Relaxed structures: bilayer LaTe2S

The layers stand free in vacuum.

One layer alone (2 La, 2 S and 4 Te atoms), relaxed in r2SCAN+rVV10:
8
Lattice="4.2633 0 0 0 4.265 0 0 0 37.8" pbc="T T F"
Te 2.132 1.066 20.769
Te 0 3.199 20.768
La 0 1.066 23.474
S 2.132 3.199 24.048
S 0 1.066 26.348
La 2.132 3.199 26.923
Te 2.132 1.066 29.628
Te 0 3.199 29.628
